Relaxed structures from a DFT study of these cases:
- dimethylbis(methylcyclopentadienyl)hafnium adsorbed on a full inhibitor layer of acetic acid (bound by AcOH + NH2* → C2H3O2* + NH3; 4.3 per nm²) on amorphous Si3N4 with 4.3 NH2 and 4.3 NH per nm²
- the reaction [C2H3O2]* + Hf(MeCp)2Me2 → Me* + [C2H3O2]Hf(MeCp)2Me (Hf(MeCp)2Me2 = dimethylbis(methylcyclopentadienyl)hafnium) at a full inhibitor layer of acetic acid (bound by AcOH + NH2* → C2H3O2* + NH3; 4.3 per nm²) on amorphous Si3N4 with 4.3 NH2 and 4.3 NH per nm²
- the reaction N-H* + Hf(MeCp)2Me2 → N-Hf(MeCp)2Me* + CH4 (Hf(MeCp)2Me2 = dimethylbis(methylcyclopentadienyl)hafnium) at a full inhibitor layer of acetic acid (bound by AcOH + NH2* → C2H3O2* + NH3; 4.3 per nm²) on amorphous Si3N4 with 4.3 NH2 and 4.3 NH per nm²
- dimethylbis(methylcyclopentadienyl)hafnium adsorbed on a full inhibitor layer of acetic acid (bound by AcOH + NH2* → C2H3O2* + NH3; 4.3 per nm²), less one molecule per cell, on amorphous Si3N4 with 4.3 NH2 and 4.3 NH per nm²
- the reaction [C2H3O2]* + Hf(MeCp)2Me2 → Me* + [C2H3O2]Hf(MeCp)2Me (Hf(MeCp)2Me2 = dimethylbis(methylcyclopentadienyl)hafnium) at a full inhibitor layer of acetic acid (bound by AcOH + NH2* → C2H3O2* + NH3; 4.3 per nm²), less one molecule per cell, on amorphous Si3N4 with 4.3 NH2 and 4.3 NH per nm²
- the reaction N-H* + Hf(MeCp)2Me2 → N-Hf(MeCp)2Me* + CH4 (Hf(MeCp)2Me2 = dimethylbis(methylcyclopentadienyl)hafnium) at a full inhibitor layer of acetic acid (bound by AcOH + NH2* → C2H3O2* + NH3; 4.3 per nm²), less one molecule per cell, on amorphous Si3N4 with 4.3 NH2 and 4.3 NH per nm²

They can include metastable forms and reference structures, such as a clean host or a free molecule. Learned potentials proposed many of the starting structures, and made any amorphous part.

A slab (C24H53HfN41O10Si31), relaxed in r2SCAN+rVV10 with the first 39 atoms held:
160
Lattice="10.7284 0 0 0.5929 10.8538 0 0 0 30" pbc="T T F"
H 2.188 4.547 6
H 5.754 2.33 6.18
H 10.494 4.261 6.169
H 3.997 7.335 6.398
H 6.981 8.052 6.417
H 3.483 2.948 6.589
H 6.258 10.457 6.727
H 5.228 4.859 6.786
Si 1.007 4.577 6.898
H 1.956 8.568 7.009
H 10.335 1.802 7.178
N 3.734 6.919 7.282
Si 5.192 1.868 7.478
N 3.711 2.662 7.536
N 8.811 6.255 7.483
H 2.967 10.382 7.474
N 5.474 0.144 7.553
H 8.732 0.884 7.606
H 11.187 8.916 7.608
N 0.959 6.191 7.706
Si 7.428 7.49 7.714
N 8.138 0.096 7.828
Si 4.791 5.75 7.882
Si 2.231 7.385 7.867
N 10.335 8.554 8.019
N 1.193 3.546 8.275
Si 10.277 6.88 8.401
N 3.258 10.443 8.433
Si 10.619 2.415 8.501
N 6.178 6.616 8.522
Si 6.697 0.455 8.707
N 6.376 2.136 8.839
Si 2.889 3.427 8.774
Si 9.291 9.658 8.783
Si 8.696 4.95 8.914
N 7.897 8.588 8.904
N 9.094 3.269 8.985
N 3.942 4.813 9.137
N 2.371 7.853 9.543
Si 2.263 0.795 9.616
N 0.542 1.148 9.575
Si 3.479 9.259 9.634
Si 7.489 3.038 9.84
N 9.796 5.963 9.792
N 7.272 4.747 9.887
N 3.085 2.265 9.989
N 4.976 8.628 9.997
Si 6.626 8.925 10.022
Si 6.415 6.202 10.214
N 7.106 10.53 10.341
N 9.649 10.523 10.304
Si 3.932 5.085 10.832
N 3.415 10.558 10.806
Si 10.523 0.261 10.9
Si 1.976 7.065 11.103
N 7.011 7.607 11.1
N 5.007 6.287 11.237
N 2.3 5.331 11.275
N 7.762 2.498 11.481
Si 10.033 5.747 11.457
Si 8.433 10.293 11.496
Si 3.667 2.455 11.604
N 4.663 3.796 11.646
Si 4.724 7.946 11.63
N 0.966 9.678 11.608
N 10.504 4.099 11.814
N 0.394 7.042 11.751
N 3.047 8.002 12.13
N 4.746 1.255 12.153
N 10.465 1.355 12.291
Si 9.418 2.756 12.271
Si 1.435 4.231 12.327
N 8.989 8.829 12.327
Si 4.368 10.71 12.26
Si 10.659 8.557 12.429
Si 6.438 1.696 12.501
N 2.216 2.697 12.548
N 8.725 6.02 12.524
Si 7.947 7.503 12.501
H 4.9 4.111 12.586
N 5.215 9.279 12.635
Si 2.148 9.362 12.835
N 7.298 0.279 12.855
Si 1.28 1.395 13.207
H 8.503 5.347 13.248
H 5.981 9.347 13.288
N 2.923 10.849 13.298
H 7.784 0.205 13.743
O 9.02 3.202 13.822
O 6.239 2.63 13.892
O 1.296 4.911 13.866
O 7.059 7.716 13.901
N 0.878 8.806 13.87
O 3.501 5.16 14.209
C 2.361 5.227 14.619
O 6.712 5.62 14.62
H 0.936 8.167 14.649
O 0.833 1.859 14.727
C 6.455 6.796 14.686
O 5.324 0.906 15.018
C 5.601 2.085 14.96
C 8.858 2.617 15.026
H 4.549 7.612 15.021
O 8.717 1.425 15.17
C 5.454 7.418 15.605
H 5.397 4.089 15.71
H 8.326 9.235 15.689
H 3.033 0.529 15.836
H 8.024 4.324 15.932
H 2.158 10.428 15.88
C 1.251 1.686 16.002
C 5.301 3.062 16.049
C 1.97 5.625 16.005
H 1.122 6.311 15.994
H 5.816 8.372 15.987
C 8.848 3.632 16.117
H 9.776 4.204 16.077
C 2.046 0.457 16.302
H 4.298 2.862 16.43
H 5.215 6.733 16.414
C 9.022 8.766 16.371
H 1.631 4.727 16.53
H 2.815 6.059 16.533
H 10.599 10.312 16.549
O 0.954 2.51 16.832
H 8.082 6.79 16.824
C 10.237 9.335 16.829
H 7.254 0.652 16.902
H 5.998 2.872 16.87
C 8.901 7.481 16.949
H 8.747 3.151 17.086
H 2.153 0.367 17.379
H 5.389 10.48 17.424
H 2.287 8.375 17.666
C 10.87 8.411 17.696
C 10.028 7.27 17.774
C 7.342 0.538 17.972
H 9.472 1.101 18.347
H 10.214 6.399 18.385
H 6.16 7.908 18.395
C 1.467 8.57 18.367
C 5.48 10.745 18.479
H 4.305 0.806 18.631
C 8.52 0.766 18.734
Hf 8.713 9.185 18.803
H 1.608 9.58 18.753
C 6.312 0.129 18.852
H 5.025 9.96 19.084
H 1.57 7.875 19.2
C 6.922 7.884 19.181
H 7.238 6.839 19.286
C 8.217 0.492 20.086
H 6.426 8.174 20.113
C 6.867 0.082 20.154
H 10.055 7.523 20.665
C 9.821 8.593 20.661
H 10.76 9.126 20.84
H 8.902 0.552 20.917
H 6.938 10.625 21.047
H 9.181 8.792 21.529

A slab (C24H53HfN41O10Si31), relaxed in r2SCAN+rVV10 with the first 39 atoms held:
160
Lattice="10.7284 0 0 0.5929 10.8538 0 0 0 30" pbc="T T F"
H 2.188 4.547 6
H 5.754 2.33 6.18
H 10.494 4.261 6.169
H 3.997 7.335 6.398
H 6.981 8.052 6.417
H 3.483 2.948 6.589
H 6.258 10.457 6.727
H 5.228 4.859 6.786
Si 1.007 4.577 6.898
H 1.956 8.568 7.009
H 10.335 1.802 7.178
N 3.734 6.919 7.282
Si 5.192 1.868 7.478
N 3.711 2.662 7.536
N 8.811 6.255 7.483
H 2.967 10.382 7.474
N 5.474 0.144 7.553
H 8.732 0.884 7.606
H 11.187 8.916 7.608
N 0.959 6.191 7.706
Si 7.428 7.49 7.714
N 8.138 0.096 7.828
Si 4.791 5.75 7.882
Si 2.231 7.385 7.867
N 10.335 8.554 8.019
N 1.193 3.546 8.275
Si 10.277 6.88 8.401
N 3.258 10.443 8.433
Si 10.619 2.415 8.501
N 6.178 6.616 8.522
Si 6.697 0.455 8.707
N 6.376 2.136 8.839
Si 2.889 3.427 8.774
Si 9.291 9.658 8.783
Si 8.696 4.95 8.914
N 7.897 8.588 8.904
N 9.094 3.269 8.985
N 3.942 4.813 9.137
N 2.371 7.853 9.543
Si 2.26 0.794 9.618
N 0.538 1.148 9.581
Si 3.482 9.259 9.632
Si 7.493 3.038 9.838
N 9.797 5.96 9.79
N 7.27 4.745 9.882
N 3.081 2.264 9.99
N 4.975 8.626 10.004
Si 6.629 8.921 10.027
Si 6.419 6.201 10.212
N 7.104 10.529 10.341
N 9.646 10.515 10.311
Si 3.935 5.084 10.832
N 3.416 10.556 10.806
Si 10.518 0.263 10.908
Si 1.971 7.061 11.102
N 7.035 7.594 11.083
N 5.012 6.286 11.242
N 2.304 5.329 11.28
N 7.771 2.506 11.479
Si 10.029 5.744 11.455
Si 8.425 10.294 11.503
Si 3.663 2.453 11.606
N 4.661 3.793 11.643
Si 4.713 7.943 11.631
N 0.962 9.682 11.621
N 0.388 7.043 11.742
N 10.507 4.098 11.815
N 3.039 7.99 12.141
N 4.744 1.26 12.16
N 10.462 1.352 12.306
Si 9.419 2.759 12.279
Si 1.436 4.225 12.329
N 8.979 8.833 12.35
Si 4.374 10.708 12.257
Si 10.651 8.554 12.425
Si 6.438 1.712 12.495
N 8.721 6.013 12.522
Si 7.938 7.496 12.502
N 2.211 2.69 12.552
H 4.888 4.099 12.588
N 5.241 9.282 12.605
Si 2.144 9.356 12.844
N 7.303 0.301 12.85
Si 1.28 1.384 13.216
H 8.567 5.383 13.303
N 2.931 10.836 13.301
H 5.855 9.27 13.405
H 7.768 0.219 13.747
O 9.064 3.205 13.842
O 6.266 2.692 13.856
O 1.302 4.942 13.858
O 6.998 7.654 13.867
N 0.871 8.779 13.876
O 3.509 4.981 14.258
C 2.374 5.228 14.608
H 0.979 8.068 14.585
O 0.864 1.788 14.762
C 6.563 6.749 14.774
H 4.54 7.319 14.786
O 7.111 5.684 14.931
O 5.42 0.971 15.027
C 5.718 2.144 14.97
C 8.907 2.629 15.051
O 8.602 1.469 15.203
C 5.359 7.23 15.504
H 3.398 0.726 15.838
H 7.988 10.223 15.759
C 1.653 1.921 15.872
H 5.999 4.06 15.902
H 8.715 4.561 15.922
C 2.031 5.91 15.898
H 2.415 6.933 15.873
H 5.553 8.218 15.926
H 10.565 10.283 15.972
H 2.503 10.65 16.036
C 5.512 3.108 16.09
H 0.957 5.914 16.072
H 4.435 3.269 16.199
C 9.158 3.596 16.157
H 10.242 3.722 16.242
H 9.055 7.776 16.155
C 2.413 0.717 16.316
H 5.083 6.522 16.28
O 1.679 2.982 16.446
C 7.735 9.531 16.546
H 2.529 5.391 16.715
C 8.298 8.249 16.768
H 5.869 2.647 17.012
C 10.843 10.215 17.013
H 8.762 3.208 17.094
H 0.568 8.046 17.296
H 2.547 0.774 17.395
C 6.776 9.758 17.559
H 10.042 1.457 17.72
C 0.509 9.043 17.706
H 6.178 10.649 17.664
C 10.303 0.432 17.932
H 7.314 5.58 17.927
C 7.699 7.68 17.917
H 8.979 5.998 18.313
C 6.768 8.63 18.41
H 7.438 1.525 18.508
C 7.941 6.308 18.453
Hf 9.048 9.732 18.628
C 0.801 9.402 19.043
C 0.597 10.794 19.188
C 7.6 0.828 19.34
H 6.166 8.507 19.299
H 7.708 6.248 19.515
H 6.627 0.677 19.822
H 1.11 8.729 19.829
H 8.25 1.332 20.061
C 0.251 0.747 20.419
H 10.494 1.72 20.358
H 1.322 0.92 20.554
H 9.508 7.661 20.566
C 9.074 8.666 20.604
H 8.062 8.561 21.011
H 10.618 0.24 21.316
H 9.663 9.23 21.336

A slab (C24H53HfN41O10Si31), relaxed in r2SCAN+rVV10 with the first 39 atoms held:
160
Lattice="10.7284 0 0 0.5929 10.8538 0 0 0 30" pbc="T T F"
H 2.188 4.547 6
H 5.754 2.33 6.18
H 10.494 4.261 6.169
H 3.997 7.335 6.398
H 6.981 8.052 6.417
H 3.483 2.948 6.589
H 6.258 10.457 6.727
H 5.228 4.859 6.786
Si 1.007 4.577 6.898
H 1.956 8.568 7.009
H 10.335 1.802 7.178
N 3.734 6.919 7.282
Si 5.192 1.868 7.478
N 3.711 2.662 7.536
N 8.811 6.255 7.483
H 2.967 10.382 7.474
N 5.474 0.144 7.553
H 8.732 0.884 7.606
H 11.187 8.916 7.608
N 0.959 6.191 7.706
Si 7.428 7.49 7.714
N 8.138 0.096 7.828
Si 4.791 5.75 7.882
Si 2.231 7.385 7.867
N 10.335 8.554 8.019
N 1.193 3.546 8.275
Si 10.277 6.88 8.401
N 3.258 10.443 8.433
Si 10.619 2.415 8.501
N 6.178 6.616 8.522
Si 6.697 0.455 8.707
N 6.376 2.136 8.839
Si 2.889 3.427 8.774
Si 9.291 9.658 8.783
Si 8.696 4.95 8.914
N 7.897 8.588 8.904
N 9.094 3.269 8.985
N 3.942 4.813 9.137
N 2.371 7.853 9.543
Si 2.262 0.794 9.617
N 0.54 1.147 9.576
Si 3.48 9.259 9.635
Si 7.489 3.038 9.839
N 9.796 5.964 9.79
N 7.271 4.747 9.886
N 3.083 2.264 9.99
N 4.975 8.629 10
Si 6.626 8.924 10.022
Si 6.415 6.202 10.215
N 7.105 10.529 10.342
N 9.647 10.52 10.306
Si 3.932 5.086 10.832
N 3.415 10.558 10.808
Si 10.522 0.259 10.901
Si 1.975 7.068 11.103
N 7.012 7.606 11.1
N 5.008 6.286 11.239
N 2.301 5.333 11.273
N 7.765 2.497 11.477
Si 10.035 5.747 11.455
Si 8.43 10.292 11.499
Si 3.668 2.454 11.604
N 4.662 3.795 11.643
Si 4.725 7.946 11.634
N 0.966 9.678 11.609
N 10.508 4.098 11.807
N 0.393 7.044 11.75
N 3.046 8.003 12.131
N 4.746 1.255 12.156
N 10.463 1.355 12.291
Si 9.419 2.758 12.263
Si 1.437 4.23 12.322
N 8.985 8.828 12.333
Si 4.368 10.71 12.262
Si 10.657 8.558 12.431
Si 6.439 1.7 12.502
N 2.217 2.697 12.55
N 8.723 6.014 12.518
Si 7.946 7.497 12.503
H 4.906 4.108 12.581
N 5.216 9.279 12.639
Si 2.146 9.363 12.84
N 7.296 0.281 12.857
Si 1.277 1.394 13.205
H 8.524 5.355 13.263
H 5.98 9.345 13.292
N 2.924 10.849 13.302
H 7.775 0.205 13.748
O 9.036 3.208 13.816
O 6.25 2.651 13.876
O 1.296 4.935 13.852
O 7.048 7.683 13.898
N 0.874 8.809 13.871
O 3.496 5.231 14.18
C 2.35 5.349 14.566
O 0.835 1.831 14.734
O 6.878 5.611 14.75
H 0.924 8.193 14.668
C 6.537 6.767 14.754
O 5.33 0.952 15.036
C 5.625 2.125 14.964
C 8.911 2.635 15.028
H 4.671 7.694 15.071
O 8.673 1.46 15.186
H 4.862 4.003 15.596
C 5.529 7.378 15.671
H 8.173 9.254 15.799
H 3.029 0.372 15.944
C 1.46 1.783 15.941
H 8.543 4.534 15.904
C 1.964 5.937 15.885
H 0.928 6.27 15.893
H 2.023 10.487 15.945
C 5.361 3.134 16.027
C 9.117 3.632 16.117
H 10.178 3.897 16.116
H 2.638 6.751 16.148
H 5.943 8.27 16.145
C 2.016 0.456 16.35
H 6.311 3.49 16.43
H 5.214 6.654 16.417
C 8.924 8.825 16.448
H 10.466 10.412 16.464
O 1.507 2.773 16.626
H 2.067 5.148 16.635
H 4.768 2.683 16.818
C 10.149 9.438 16.8
H 7.216 0.755 16.934
H 8.067 6.844 17.032
H 8.847 3.209 17.082
C 8.876 7.558 17.083
H 2.068 0.417 17.436
H 5.397 10.532 17.521
C 10.843 8.553 17.657
C 10.061 7.382 17.835
C 7.329 0.662 18.003
H 10.634 5.32 17.979
H 1.071 8.736 18.128
H 9.46 1.255 18.322
C 10.428 6.173 18.631
H 6.248 7.974 18.634
C 5.496 10.818 18.569
H 4.293 0.861 18.718
C 8.518 0.925 18.735
C 6.327 0.251 18.911
Hf 8.766 9.344 18.87
H 0.592 6.353 19.231
H 5.079 10.028 19.195
H 9.624 5.873 19.307
C 7.036 8.009 19.394
H 7.382 6.978 19.531
C 8.248 0.678 20.1
C 6.908 0.245 20.204
H 6.561 8.322 20.33
H 10.268 7.806 20.721
C 10.018 8.869 20.669
H 10.963 9.422 20.719
H 8.949 0.767 20.914
H 7.001 10.8 21.114
H 9.461 9.119 21.579

A slab (C10H33N41O10Si31), relaxed in r2SCAN+rVV10 with the first 39 atoms held:
125
Lattice="10.7284 0 0 0.5929 10.8538 0 0 0 25" pbc="T T F"
H 2.188 4.547 6
H 5.754 2.33 6.18
H 10.494 4.261 6.169
H 3.997 7.335 6.398
H 6.981 8.052 6.418
H 3.483 2.948 6.589
H 6.258 10.457 6.727
H 5.228 4.859 6.786
Si 1.007 4.577 6.898
H 1.956 8.568 7.009
H 10.335 1.802 7.179
N 3.734 6.919 7.282
Si 5.192 1.868 7.478
N 3.711 2.662 7.536
N 8.811 6.255 7.483
H 2.967 10.382 7.474
N 5.474 0.144 7.553
H 8.732 0.884 7.606
H 11.187 8.916 7.608
N 0.959 6.191 7.706
Si 7.428 7.49 7.714
N 8.138 0.096 7.828
Si 4.791 5.75 7.882
Si 2.231 7.385 7.867
N 10.335 8.554 8.019
N 1.193 3.546 8.275
Si 10.277 6.88 8.401
N 3.258 10.443 8.433
Si 10.619 2.415 8.501
N 6.178 6.616 8.522
Si 6.697 0.455 8.707
N 6.376 2.136 8.839
Si 2.889 3.427 8.774
Si 9.291 9.658 8.783
Si 8.696 4.95 8.914
N 7.897 8.588 8.904
N 9.094 3.269 8.985
N 3.942 4.813 9.137
N 2.371 7.853 9.543
Si 2.262 0.793 9.617
N 0.54 1.147 9.575
Si 3.48 9.26 9.635
Si 7.491 3.038 9.84
N 9.795 5.962 9.791
N 7.271 4.746 9.884
N 3.082 2.263 9.987
N 4.975 8.627 10.001
Si 6.626 8.924 10.022
Si 6.415 6.202 10.215
N 7.104 10.529 10.339
N 9.646 10.523 10.306
Si 3.933 5.085 10.831
N 3.412 10.556 10.808
Si 10.52 0.265 10.9
Si 1.976 7.065 11.101
N 7.013 7.606 11.1
N 5.009 6.286 11.239
N 2.301 5.332 11.273
N 7.767 2.499 11.48
Si 10.033 5.745 11.455
Si 8.428 10.297 11.5
Si 3.666 2.452 11.601
N 4.661 3.793 11.639
Si 4.725 7.945 11.636
N 0.964 9.686 11.614
N 0.393 7.042 11.747
N 10.508 4.102 11.824
N 4.745 1.254 12.147
N 3.045 8.002 12.13
N 10.463 1.358 12.289
Si 9.415 2.759 12.278
Si 1.441 4.232 12.329
N 8.989 8.83 12.325
Si 4.368 10.71 12.265
Si 10.659 8.558 12.422
Si 6.435 1.703 12.501
N 2.217 2.698 12.547
N 8.714 6.009 12.514
Si 7.949 7.5 12.5
H 4.9 4.101 12.579
N 5.213 9.276 12.642
Si 2.146 9.362 12.839
N 7.286 0.28 12.857
Si 1.276 1.394 13.201
H 8.583 5.394 13.31
H 5.985 9.345 13.287
N 2.924 10.848 13.303
H 7.755 0.201 13.754
O 9.05 3.175 13.842
O 6.253 2.668 13.864
O 1.322 4.944 13.862
O 7.061 7.694 13.896
N 0.878 8.785 13.871
O 3.528 5.215 14.176
C 2.386 5.342 14.569
H 0.987 8.078 14.583
O 0.843 1.808 14.736
C 6.679 6.837 14.869
O 5.244 1.014 15.02
C 5.605 2.166 14.954
C 8.95 2.567 15.048
O 7.16 5.739 15
H 4.73 7.593 15.113
O 8.627 1.414 15.189
H 5.134 4.142 15.603
C 5.617 7.436 15.732
H 2.886 0.168 15.936
C 1.57 1.805 15.89
C 2.025 5.949 15.891
C 5.418 3.182 16.029
H 10.299 3.857 16.033
H 0.964 6.184 15.954
H 8.617 4.387 16.08
H 2.635 6.834 16.071
H 5.936 8.414 16.095
H 1.785 10.564 16.141
C 9.269 3.515 16.156
C 1.942 0.454 16.409
O 1.84 2.844 16.433
H 6.373 3.321 16.542
H 5.381 6.768 16.556
H 4.672 2.826 16.736
H 2.257 5.211 16.661
H 9.152 3.022 17.118
H 2.089 0.513 17.485

A slab (C10H33N41O10Si31), relaxed in r2SCAN+rVV10 with the first 39 atoms held:
125
Lattice="10.7284 0 0 0.5929 10.8538 0 0 0 25" pbc="T T F"
H 2.188 4.547 6
H 5.754 2.33 6.18
H 10.494 4.261 6.169
H 3.997 7.335 6.398
H 6.981 8.052 6.418
H 3.483 2.948 6.589
H 6.258 10.457 6.727
H 5.228 4.859 6.786
Si 1.007 4.577 6.898
H 1.956 8.568 7.009
H 10.335 1.802 7.179
N 3.734 6.919 7.282
Si 5.192 1.868 7.478
N 3.711 2.662 7.536
N 8.811 6.255 7.483
H 2.967 10.382 7.474
N 5.474 0.144 7.553
H 8.732 0.884 7.606
H 11.187 8.916 7.608
N 0.959 6.191 7.706
Si 7.428 7.49 7.714
N 8.138 0.096 7.828
Si 4.791 5.75 7.882
Si 2.231 7.385 7.867
N 10.335 8.554 8.019
N 1.193 3.546 8.275
Si 10.277 6.88 8.401
N 3.258 10.443 8.433
Si 10.619 2.415 8.501
N 6.178 6.616 8.522
Si 6.697 0.455 8.707
N 6.376 2.136 8.839
Si 2.889 3.427 8.774
Si 9.291 9.658 8.783
Si 8.696 4.95 8.914
N 7.897 8.588 8.904
N 9.094 3.269 8.985
N 3.942 4.813 9.137
N 2.371 7.853 9.543
Si 2.26 0.793 9.617
N 0.536 1.142 9.573
Si 3.485 9.26 9.635
Si 7.493 3.038 9.836
N 9.797 5.961 9.789
N 7.269 4.743 9.878
N 3.081 2.263 9.989
N 4.979 8.63 10.018
Si 6.635 8.918 10.035
Si 6.419 6.199 10.212
N 7.105 10.529 10.345
N 9.642 10.505 10.317
Si 3.931 5.092 10.829
N 3.417 10.559 10.81
Si 10.514 0.26 10.902
Si 1.966 7.068 11.103
N 7.05 7.585 11.081
N 5.01 6.291 11.236
N 2.298 5.336 11.271
Si 10.031 5.747 11.449
N 7.775 2.503 11.473
Si 8.42 10.296 11.518
Si 3.668 2.456 11.602
N 4.658 3.799 11.635
Si 4.703 7.941 11.641
N 0.96 9.686 11.627
N 11.112 7.049 11.749
N 10.51 4.105 11.818
N 3.034 7.995 12.141
N 4.749 1.265 12.162
N 10.465 1.361 12.283
Si 9.418 2.763 12.274
Si 1.44 4.23 12.321
Si 4.382 10.712 12.258
Si 10.649 8.56 12.44
N 8.972 8.833 12.373
Si 6.444 1.721 12.5
N 2.217 2.698 12.546
N 8.707 5.99 12.509
Si 7.939 7.485 12.504
H 4.901 4.105 12.574
N 5.255 9.283 12.602
Si 2.144 9.363 12.848
N 7.303 0.31 12.864
Si 1.281 1.391 13.19
N 2.939 10.843 13.31
H 8.754 5.473 13.38
H 5.768 9.231 13.469
H 7.732 0.201 13.776
O 6.284 2.735 13.828
O 9.08 3.176 13.851
O 1.315 4.94 13.858
O 6.943 7.546 13.854
N 0.877 8.788 13.882
O 3.517 5.232 14.171
C 2.373 5.343 14.564
H 0.973 8.094 14.607
O 0.817 1.739 14.732
C 5.711 2.26 14.973
O 5.352 1.115 15.093
C 9.009 2.572 15.06
C 7.086 6.953 15.057
O 8.604 1.45 15.225
O 8.089 6.362 15.383
H 5.071 6.48 15.422
H 4.775 3.997 15.693
C 1.616 1.802 15.836
H 10.461 3.852 15.92
C 2.009 5.939 15.89
H 0.953 6.197 15.946
C 5.853 7.092 15.886
H 5.508 8.127 15.881
C 5.579 3.326 16.007
O 2.283 2.773 16.076
H 6.493 3.916 16.068
H 2.636 6.809 16.087
H 2.47 10.59 16.105
C 9.459 3.49 16.151
H 8.815 4.37 16.185
C 1.501 0.582 16.686
H 2.224 5.188 16.653
H 0.448 0.38 16.89
H 6.039 6.753 16.901
H 5.327 2.882 16.965
H 9.445 2.969 17.105
H 2.071 0.698 17.603

A slab (C24H53HfN41O10Si31), relaxed in r2SCAN+rVV10 with the first 39 atoms held:
160
Lattice="10.7284 0 0 0.5929 10.8538 0 0 0 30" pbc="T T F"
H 2.188 4.547 6
H 5.754 2.33 6.18
H 10.494 4.261 6.169
H 3.997 7.335 6.398
H 6.981 8.052 6.417
H 3.483 2.948 6.589
H 6.258 10.457 6.727
H 5.228 4.859 6.786
Si 1.007 4.577 6.898
H 1.956 8.568 7.009
H 10.335 1.802 7.178
N 3.734 6.919 7.282
Si 5.192 1.868 7.478
N 3.711 2.662 7.536
N 8.811 6.255 7.483
H 2.967 10.382 7.474
N 5.474 0.144 7.553
H 8.732 0.884 7.606
H 11.187 8.916 7.608
N 0.959 6.191 7.706
Si 7.428 7.49 7.714
N 8.138 0.096 7.828
Si 4.791 5.75 7.882
Si 2.231 7.385 7.867
N 10.335 8.554 8.019
N 1.193 3.546 8.275
Si 10.277 6.88 8.401
N 3.258 10.443 8.433
Si 10.619 2.415 8.501
N 6.178 6.616 8.522
Si 6.697 0.455 8.707
N 6.376 2.136 8.839
Si 2.889 3.427 8.774
Si 9.291 9.658 8.783
Si 8.696 4.95 8.914
N 7.897 8.588 8.904
N 9.094 3.269 8.985
N 3.942 4.813 9.137
N 2.371 7.853 9.543
Si 2.248 0.792 9.616
N 0.525 1.134 9.591
Si 3.468 9.267 9.642
Si 7.486 3.04 9.829
N 9.813 5.962 9.791
N 7.274 4.749 9.89
N 3.105 2.241 9.957
N 4.963 8.651 10.04
Si 6.624 8.92 10.03
Si 6.41 6.205 10.208
N 9.666 10.445 10.331
N 7.122 10.523 10.348
Si 3.935 5.091 10.827
N 3.367 10.558 10.826
Si 10.527 0.218 10.935
Si 1.95 7.082 11.119
N 7.051 7.587 11.062
N 2.288 5.344 11.226
N 4.999 6.303 11.234
N 7.768 2.484 11.452
Si 10.037 5.754 11.459
Si 8.44 10.242 11.519
Si 3.696 2.442 11.563
N 4.694 3.781 11.586
Si 4.67 7.946 11.655
N 0.926 9.659 11.739
N 10.507 4.094 11.79
N 11.11 7.046 11.817
N 4.742 1.235 12.149
Si 9.42 2.742 12.224
Si 1.446 4.211 12.247
N 3.005 7.997 12.185
N 10.466 1.348 12.3
Si 4.346 10.702 12.271
N 2.212 2.681 12.437
N 8.951 8.789 12.448
Si 6.444 1.673 12.478
H 4.954 4.076 12.527
N 8.745 6.007 12.534
Si 7.892 7.452 12.502
Si 10.64 8.53 12.584
N 5.249 9.279 12.613
N 7.358 0.301 12.836
H 8.305 5.228 13.009
Si 2.105 9.348 12.966
Si 1.297 1.431 13.182
N 2.909 10.848 13.351
H 5.62 9.196 13.549
H 7.689 0.148 13.776
O 9.013 3.233 13.759
O 1.443 4.889 13.808
O 6.253 2.603 13.858
O 3.683 5.153 13.85
O 6.891 7.437 13.871
O 6.696 5.218 14.141
N 0.874 8.756 14.09
C 2.595 5.284 14.365
C 6.603 6.331 14.597
O 0.835 2.015 14.69
H 9.444 6.701 14.823
H 8.383 9.194 14.876
C 5.812 2.005 14.99
C 8.855 2.728 14.978
O 5.654 0.811 15.066
O 8.626 1.562 15.208
O 2.977 2.371 15.246
H 4.057 8.745 15.355
C 1.809 2.437 15.541
H 2.853 6.932 15.618
H 5.759 9.213 15.586
C 2.418 5.937 15.682
C 9.301 7.326 15.696
C 8.769 8.649 15.722
H 5.211 3.896 15.762
H 9.834 4.411 15.784
H 2.469 10.751 15.783
H 8.093 4.461 15.883
H 4.489 10.39 15.877
C 8.956 3.807 16.004
H 1.374 6.018 15.962
C 6.157 6.586 16
H 5.08 6.755 15.991
C 4.746 9.342 15.956
C 5.599 2.949 16.127
H 10.018 0.494 16.235
Hf 11.138 8.817 16.171
H 2.967 5.39 16.449
H 6.642 7.451 16.438
H 6.559 3.119 16.616
H 0.914 4.02 16.622
H 6.351 5.696 16.594
H 4.916 2.489 16.834
C 1.304 3.023 16.818
C 1.987 10.806 16.75
C 10.706 0.086 16.978
H 8.996 3.398 17.01
C 9.651 6.992 17.021
H 4.693 9.008 16.991
H 7.891 0.39 17.096
C 8.736 9.098 17.067
H 0.505 2.42 17.244
H 7.016 10.322 17.295
H 10.109 6.073 17.352
H 2.131 3.095 17.52
H 2.75 7.98 17.593
C 8.076 10.344 17.558
C 1.676 7.86 17.752
C 9.317 8.082 17.855
C 2.032 0.03 17.982
H 1.486 6.838 18.083
H 3.688 10.783 18.152
C 10.547 0.277 18.394
H 1.41 8.521 18.59
H 8.16 10.425 18.641
H 9.606 0.412 18.908
H 9.493 8.14 18.919
C 1.065 0.243 18.998
C 1.348 0.332 20.463
H 2.143 1.052 20.674
H 2.268 10.224 20.869
H 0.461 0.64 21.018
